Relaxed structures: Ti3VC2Sb2

Films of Ti3VC2Sb2 with (11-20) faces were cut to different thicknesses. Each has the bulk's composition, and bare surfaces. The in-plane lattice was held at the bulk's, and all atoms relaxed.

Ti3VC2Sb2 (P3m1), relaxed in PBEsol:
{"group": "P3m1", "cell": {"a": 3.201, "c": 12.785}, "sites": [["C", "1c", "2/3", "1/3", 0.4279], ["C", "1c", "2/3", "1/3", 0.917], ["Sb", "1a", 0, 0, 0.6839], ["Sb", "1b", "1/3", "2/3", 0.1721], ["Ti", "1a", 0, 0, 0.3437], ["Ti", "1a", 0, 0, 0.9997], ["Ti", "1b", "1/3", "2/3", 0.5127], ["V", "1b", "1/3", "2/3", 0.8428]]}

The (11-20) surface of Ti3VC2Sb2 (P3m1), 4.8 Å film, relaxed in r2SCAN:
24
Lattice="12.841 0 0 0 5.6026 0 0 0 16.2015" pbc="T T F"
Sb 10.624 1.365 6.064
Sb 4.062 2.35 6.081
Ti 6.385 0.793 6.579
Ti 0.097 2.89 6.551
Ti 8.35 2.904 6.585
V 1.937 0.833 6.728
C 1.029 4.718 6.68
C 7.369 4.654 6.669
Sb 4.127 0.032 8.101
Ti 12.588 0.06 8.101
C 7.367 1.846 8.101
C 0.99 1.921 8.101
Ti 6.158 3.707 8.101
Sb 10.64 3.654 8.101
V 2.102 3.81 8.101
Ti 8.591 5.586 8.101
V 1.937 0.833 9.474
C 1.029 4.718 9.522
C 7.369 4.654 9.532
Ti 6.385 0.793 9.623
Ti 8.35 2.904 9.616
Ti 0.097 2.89 9.65
Sb 10.624 1.365 10.137
Sb 4.062 2.35 10.121

The (11-20) surface of Ti3VC2Sb2 (P3m1), 4.8 Å film, relaxed in PBEsol:
24
Lattice="12.7846 0 0 0 5.545 0 0 0 16.2015" pbc="T T F"
Sb 10.582 1.292 6.138
Sb 4.04 2.414 6.176
Ti 6.339 0.787 6.598
Ti 0.08 2.866 6.565
Ti 8.321 2.866 6.602
V 1.948 0.82 6.748
C 7.336 4.606 6.67
C 1.026 4.669 6.68
Sb 4.109 0.017 8.101
Ti 8.543 0 8.101
Ti 12.542 0.066 8.101
C 7.333 1.822 8.101
C 0.983 1.895 8.101
Sb 10.594 3.624 8.101
V 2.098 3.734 8.101
Ti 6.14 3.65 8.101
V 1.948 0.82 9.454
C 7.336 4.606 9.531
C 1.026 4.669 9.522
Ti 6.339 0.787 9.603
Ti 0.08 2.866 9.637
Ti 8.321 2.866 9.599
Sb 4.04 2.414 10.026
Sb 10.582 1.292 10.064

The (11-20) surface of Ti3VC2Sb2 (P3m1), 6.4 Å film, relaxed in r2SCAN:
32
Lattice="12.841 0 0 0 5.6026 0 0 0 17.8023" pbc="T T F"
Sb 10.625 1.354 6.075
Sb 4.033 2.404 6.09
Ti 0.152 2.876 6.538
Ti 6.327 0.813 6.6
Ti 8.345 2.916 6.574
V 1.953 0.817 6.741
C 1.066 4.702 6.672
C 7.356 4.676 6.669
Sb 10.624 3.707 7.895
Sb 4.111 5.582 8.027
Ti 8.515 0.019 8.076
Ti 12.701 0.027 8.109
C 0.998 1.892 8.14
C 7.372 1.861 8.092
Ti 6.215 3.702 8.085
V 2.063 3.737 8.174
V 2.063 0.935 9.628
Ti 6.215 0.9 9.717
Ti 8.515 2.82 9.727
Ti 12.701 2.828 9.694
C 0.998 4.693 9.662
C 7.372 4.663 9.71
Sb 4.111 2.781 9.775
Sb 10.624 0.906 9.908
C 1.066 1.901 11.13
C 7.356 1.875 11.133
V 1.953 3.618 11.061
Ti 8.345 0.114 11.229
Ti 6.327 3.614 11.203
Ti 0.152 0.075 11.264
Sb 10.625 4.155 11.727
Sb 4.033 5.206 11.712

The (11-20) surface of Ti3VC2Sb2 (P3m1), 6.4 Å film, relaxed in PBEsol:
32
Lattice="12.7846 0 0 0 5.545 0 0 0 17.8023" pbc="T T F"
Sb 10.582 1.255 6.172
Sb 4.016 2.472 6.199
Ti 6.29 0.806 6.631
Ti 0.122 2.849 6.569
Ti 8.326 2.878 6.605
C 7.328 4.626 6.673
C 1.06 4.656 6.686
V 1.962 0.815 6.771
Sb 10.577 3.683 7.919
Sb 4.095 5.509 8.04
Ti 8.473 0.021 8.089
Ti 12.642 0.037 8.116
C 7.338 1.839 8.102
C 0.991 1.873 8.148
Ti 6.198 3.658 8.095
V 2.051 3.686 8.176
V 2.051 0.914 9.627
Ti 6.198 0.886 9.708
Ti 8.473 2.793 9.713
Ti 12.642 2.809 9.687
C 0.991 4.646 9.655
C 7.338 4.612 9.7
Sb 4.095 2.736 9.762
Sb 10.577 0.911 9.883
V 1.962 3.587 11.032
C 1.06 1.883 11.116
C 7.328 1.853 11.129
Ti 0.122 0.076 11.234
Ti 8.326 0.106 11.197
Ti 6.29 3.579 11.172
Sb 10.582 4.028 11.63
Sb 4.016 5.244 11.603

The (11-20) surface of Ti3VC2Sb2 (P3m1), 8.0 Å film, relaxed in r2SCAN:
40
Lattice="12.841 0 0 0 5.6026 0 0 0 19.403" pbc="T T F"
Sb 10.636 1.424 5.958
Sb 4.013 2.393 6.01
Ti 0.166 2.867 6.536
Ti 6.305 0.825 6.606
Ti 8.333 2.915 6.557
C 1.08 4.7 6.707
C 7.332 4.676 6.667
V 1.98 0.823 6.751
Sb 10.628 3.715 7.864
Sb 4.106 5.572 8.027
Ti 8.523 0.003 8.058
Ti 12.704 0.023 8.108
C 1.014 1.877 8.142
C 7.375 1.862 8.079
Ti 6.206 3.715 8.094
V 2.072 3.741 8.187
V 2.003 0.927 9.702
Ti 6.308 0.915 9.702
Sb 10.599 0.914 9.702
Sb 4.095 2.768 9.702
Ti 8.456 2.807 9.702
Ti 12.775 2.792 9.702
C 0.996 4.671 9.702
C 7.386 4.663 9.702
V 2.072 3.741 11.216
Ti 8.523 0.003 11.345
Ti 12.704 0.023 11.295
C 1.014 1.877 11.261
C 7.375 1.862 11.324
Ti 6.206 3.715 11.309
Sb 4.106 5.572 11.376
Sb 10.628 3.715 11.54
V 1.98 0.823 12.652
C 1.08 4.7 12.696
C 7.332 4.676 12.736
Ti 6.305 0.825 12.797
Ti 8.333 2.915 12.846
Ti 0.166 2.867 12.867
Sb 10.636 1.424 13.445
Sb 4.013 2.393 13.393

The (11-20) surface of Ti3VC2Sb2 (P3m1), 8.0 Å film, relaxed in PBEsol:
40
Lattice="12.7846 0 0 0 5.545 0 0 0 19.403" pbc="T T F"
Sb 10.594 1.304 6.084
Sb 3.992 2.478 6.154
Ti 6.271 0.822 6.645
Ti 0.137 2.833 6.579
Ti 8.316 2.876 6.598
C 7.307 4.628 6.681
C 1.072 4.651 6.727
V 1.985 0.816 6.786
Sb 10.581 3.684 7.9
Sb 4.092 5.505 8.045
Ti 8.486 0.011 8.075
Ti 12.639 0.031 8.117
C 7.343 1.842 8.1
Ti 6.188 3.671 8.108
C 1.011 1.857 8.163
V 2.062 3.694 8.195
V 1.988 0.904 9.702
Ti 6.282 0.899 9.702
Sb 10.553 0.918 9.702
Sb 4.079 2.728 9.702
Ti 8.419 2.782 9.702
Ti 12.71 2.777 9.702
C 0.985 4.629 9.702
C 7.355 4.615 9.702
C 1.011 1.857 11.24
V 2.062 3.694 11.208
Ti 8.486 0.011 11.328
Ti 12.639 0.031 11.286
C 7.343 1.842 11.303
Ti 6.188 3.671 11.295
Sb 4.092 5.505 11.358
Sb 10.581 3.684 11.503
V 1.985 0.816 12.617
C 7.307 4.628 12.722
C 1.072 4.651 12.676
Ti 6.271 0.822 12.758
Ti 0.137 2.833 12.825
Ti 8.316 2.876 12.805
Sb 3.992 2.478 13.249
Sb 10.594 1.304 13.319
